Relaxed surfaces of CrWF6 (R32)

Miller indices refer to the conventional cell with roughly a = 5.1 Å, c = 28.0 Å. A slab's termination, or an adsorbate's site, needn't be the most stable one. Unless it was free, the lattice is the bulk crystal's, which may come from another functional.

A (10-14) slab (6 Cr, 36 F and 6 W atoms, net moment 2 μB), relaxed in r2SCAN+U with the first 20 atoms held:
48
Lattice="5.0105 0 0 0 11.1205 0 0 0 26.1357" pbc="T T F"
F 3.187 1.682 11.076
F 4.364 4.348 11.215
F 4.293 9.908 11.215
F 3.187 7.014 11.354
F 0.86 2.55 12.501
F 1.612 10.713 12.537
F 1.576 5.185 12.589
F 0.963 7.789 12.626
W 2.505 1.398 13.012
Cr 0 4.177 13.013
Cr 2.505 6.777 13.123
W 0 9.556 13.123
F 3.469 3.164 13.51
F 4.081 5.768 13.546
F 4.117 0.24 13.599
F 3.365 8.404 13.635
F 0.682 3.939 14.781
F 1.787 1.045 14.921
F 1.858 6.605 14.921
F 0.682 9.272 15.06
F 0.628 9.512 7.611
F 3.843 2.48 8.267
F 3.072 5.195 8.708
F 3.342 10.861 8.75
F 3.873 8.034 9.044
Cr 2.369 1.525 9.07
Cr 4.657 4.037 9.108
F 0.583 5.89 9.204
F 1.334 3.134 9.282
W 4.879 9.808 9.299
F 0.813 0.414 9.62
W 2.271 6.814 9.562
F 1.351 8.675 10.065
F 4.031 1.968 16.102
F 3.465 4.829 16.295
F 3.477 10.202 16.273
F 4.154 7.499 16.446
W 0 3.742 16.706
W 2.545 0.772 16.792
Cr 2.516 6.569 16.91
Cr 0.003 9.1 16.921
F 1.608 2.615 17.111
F 0.955 10.872 17.23
F 0.977 5.361 17.344
F 1.57 8.181 17.441
F 4.389 3.457 18.431
F 3.348 0.809 18.453
F 4.328 9.105 18.557

A (10-11) slab (12 Cr, 72 F and 12 W atoms), relaxed in r2SCAN+U:
96
Lattice="5.0105 0 0 0 19.213 0 0 0 27.6092" pbc="T T F"
F 1.943 13.825 7.276
F 0.938 2.193 7.362
F 3.494 3.162 7.471
F 1.46 9.182 7.786
F 3.511 11.58 7.774
Cr 0 10.263 7.954
Cr 2.544 1.552 8.203
F 0.822 16.748 8.33
F 3.411 6.591 8.423
W 2.578 13.037 8.833
F 4.277 1.242 8.921
W 4.996 3.145 8.892
F 1.222 4.855 8.893
F 1.023 11.869 8.901
F 4.189 14.187 8.916
F 1.927 0.193 9.466
F 4.241 9.316 9.572
W 2.514 6.04 9.949
W 0.093 15.857 9.889
F 3.496 17.196 9.898
F 1.689 14.489 9.97
F 3.818 4.51 10.086
F 1.049 7.325 10.08
F 3.151 11.998 10.529
F 0.83 2.655 10.739
F 1.044 17.318 11.021
Cr 2.575 18.436 10.992
F 3.624 7.291 11.138
Cr 0.001 8.652 11.115
F 1.509 9.83 11.071
F 4.165 0.303 11.185
F 1.861 5.163 11.643
F 4.313 14.756 11.563
F 0.973 12.228 12.049
F 4.016 9.909 12.147
Cr 2.498 11.098 12.125
F 1.662 0.482 12.158
Cr 0.105 1.575 12.218
F 3.551 2.683 12.193
F 3.223 17.466 12.536
F 0.74 7.855 12.691
F 1.656 14.99 13.103
F 4.194 5.378 13.229
F 3.411 12.413 13.16
W 0.032 13.712 13.154
W 2.571 4.103 13.339
F 0.932 2.854 13.37
F 4.467 0.685 13.771
F 1.89 10.292 13.77
W 2.571 16.481 14.203
F 0.932 17.729 14.173
F 4.195 15.206 14.313
F 1.656 5.595 14.438
W 0.031 6.873 14.387
F 3.41 8.172 14.38
F 0.74 12.731 14.849
F 3.223 3.118 15.006
Cr 0.105 19.008 15.325
F 1.663 0.889 15.384
Cr 2.498 9.487 15.415
F 4.016 10.676 15.393
F 3.55 17.901 15.35
F 0.973 8.357 15.491
F 1.86 15.42 15.899
F 4.312 5.828 15.978
F 4.165 1.068 16.357
Cr 0.001 11.932 16.425
F 3.623 13.293 16.402
Cr 2.576 2.148 16.55
F 1.044 3.266 16.519
F 1.51 10.755 16.469
F 0.83 17.928 16.804
F 3.152 8.587 17.011
F 1.047 13.26 17.461
F 3.82 16.072 17.455
F 3.496 3.388 17.644
F 1.688 6.096 17.57
W 2.514 14.544 17.592
W 0.093 4.727 17.651
F 4.241 11.268 17.968
F 1.926 1.178 18.076
F 4.276 0.127 18.619
F 4.189 6.397 18.624
F 1.025 8.717 18.639
F 1.224 15.729 18.65
W 4.996 17.438 18.65
W 2.578 7.549 18.707
F 3.413 13.993 19.118
F 0.823 3.837 19.21
Cr 2.543 19.03 19.338
Cr 0 10.322 19.587
F 3.513 9.004 19.766
F 1.46 11.404 19.756
F 3.493 17.422 20.07
F 0.937 18.391 20.18
F 1.943 6.759 20.263

A (0001) slab (8 Cr, 48 F and 8 W atoms, net moment 4 μB), relaxed in r2SCAN+U with the first 32 atoms held:
64
Lattice="5.0105 0 0 0 8.6784 0 0 0 32.6111" pbc="T T F"
W 2.505 1.446 11.906
W 0 5.786 11.906
F 1.612 0.101 13.2
F 4.117 1.345 13.2
F 1.787 2.893 13.2
F 4.117 4.441 13.2
F 1.612 5.684 13.2
F 4.293 7.232 13.2
W 0 0 14.494
W 2.505 4.339 14.494
F 0.682 1.506 15.744
F 3.469 2.995 15.744
F 0.86 4.177 15.744
F 3.187 5.845 15.744
F 0.963 7.335 15.744
F 3.365 8.516 15.744
Cr 0 2.893 16.867
Cr 2.505 7.232 16.867
F 1.858 0 17.949
F 4.081 1.609 17.949
F 1.576 2.73 17.949
F 4.364 4.339 17.949
F 1.576 5.949 17.949
F 4.081 7.069 17.949
Cr 2.505 1.446 19.031
Cr 0 5.786 19.031
F 3.365 0.162 20.153
F 0.963 1.344 20.153
F 3.187 2.833 20.153
F 0.86 4.502 20.153
F 3.469 5.683 20.153
F 0.682 7.172 20.153
F 0.936 6.133 7.828
F 3.467 6.645 7.864
Cr 2.429 4.883 8.084
F 4.054 3.868 8.189
Cr 0.096 7.902 8.166
F 1.489 3.181 8.307
F 4.499 1.124 8.431
F 1.831 8.67 8.451
Cr 4.995 2.75 9.414
Cr 2.69 7.368 9.594
F 3.438 2.69 10.524
F 0.565 4.283 10.501
F 0.81 7.116 10.544
F 0.884 1.593 10.626
F 3.38 5.853 10.608
F 3.405 8.617 10.915
W 2.508 4.349 21.39
W 0.009 8.672 21.403
F 1.808 5.893 22.539
F 4.384 1.619 22.619
F 4.184 4.126 22.638
F 4.112 7.252 22.586
F 1.634 8.659 22.636
F 1.574 3.048 22.748
W 4.992 2.902 24.025
W 2.508 7.233 23.97
F 3.348 0.093 24.634
F 0.743 1.47 24.835
F 0.595 4.406 24.815
F 3.158 5.662 24.833
F 0.968 7.176 25.042
F 3.506 2.86 25.112

A (11-26) slab (10 Cr, 60 F and 10 W atoms, net moment 2.4 μB), relaxed in r2SCAN+U with the first 40 atoms held:
80
Lattice="8.6784 0 0 2.8928 10.7377 0 0 0 28.2844" pbc="T T F"
F 1.446 2.197 11.593
Cr 10.125 6.274 11.723
F 2.893 7.533 11.656
F 8.738 4.962 11.803
F 7.394 9.948 11.802
F 4.237 9.9 11.893
F 2.73 4.88 11.96
F 5.888 4.831 12.051
Cr 4.339 8.187 12.733
W 2.893 3.006 12.832
F 4.502 6.495 13.622
F 9.962 6.495 13.622
F 2.994 1.11 13.653
F 8.577 1.11 13.653
F 5.786 1.028 13.809
W 7.232 10.286 13.84
Cr 5.786 5.105 13.939
F 7.232 6.364 13.872
F 5.726 8.862 13.86
F 4.399 3.793 14.018
F 3.055 8.779 14.017
F 8.576 8.731 14.109
F 7.07 3.71 14.176
F 1.549 3.662 14.267
Cr 8.678 7.018 14.949
W 7.232 1.837 15.048
F 5.623 5.326 15.838
F 8.841 5.326 15.838
F 7.131 10.678 15.869
F 10.226 10.678 15.869
F 4.339 10.596 16.025
F 2.893 5.195 16.087
F 10.065 7.693 16.076
W 2.893 9.117 16.056
F 8.738 2.624 16.234
Cr 1.446 3.936 16.155
F 7.394 7.61 16.233
F 4.237 7.562 16.325
F 2.73 2.541 16.391
F 5.888 2.493 16.483
F 4.535 1.451 7.597
F 7.944 9.088 9.008
F 5.01 8.548 9.055
F 2.889 3.155 9.215
Cr 3.91 10.114 9.283
F 2.764 0.417 9.373
W 4.24 1.883 9.386
F 8.464 3.678 9.362
F 5.692 3.383 9.504
F 10.685 9.317 9.525
F 8.704 0.988 9.611
F 7.008 5.919 9.766
F 5.828 0.696 9.952
Cr 6.642 8.057 10.026
Cr 9.019 9.603 10.494
W 7.221 4.213 10.634
F 8.795 7.74 11.028
F 4.215 2.206 11.407
F 5.578 7.485 11.511
F 7.358 2.446 11.574
W 8.665 0.81 11.665
F 10.071 10.14 11.97
W 2.817 0.691 17.203
Cr 4.342 5.839 17.267
F 8.562 9.695 17.628
F 1.398 4.196 17.931
F 5.686 9.485 17.884
F 2.725 9.504 18.127
W 7.26 8.179 18.203
F 4.252 1.382 18.324
F 4.601 4.182 18.268
F 1.473 1.122 18.396
F 5.77 6.763 18.395
Cr 5.813 2.695 18.463
F 9.281 7.707 18.839
F 6.755 0.836 19.105
F 7.128 3.647 19.147
W 9.71 9.625 19.286
F 7.762 9.315 19.965
F 10.74 9.329 20.805
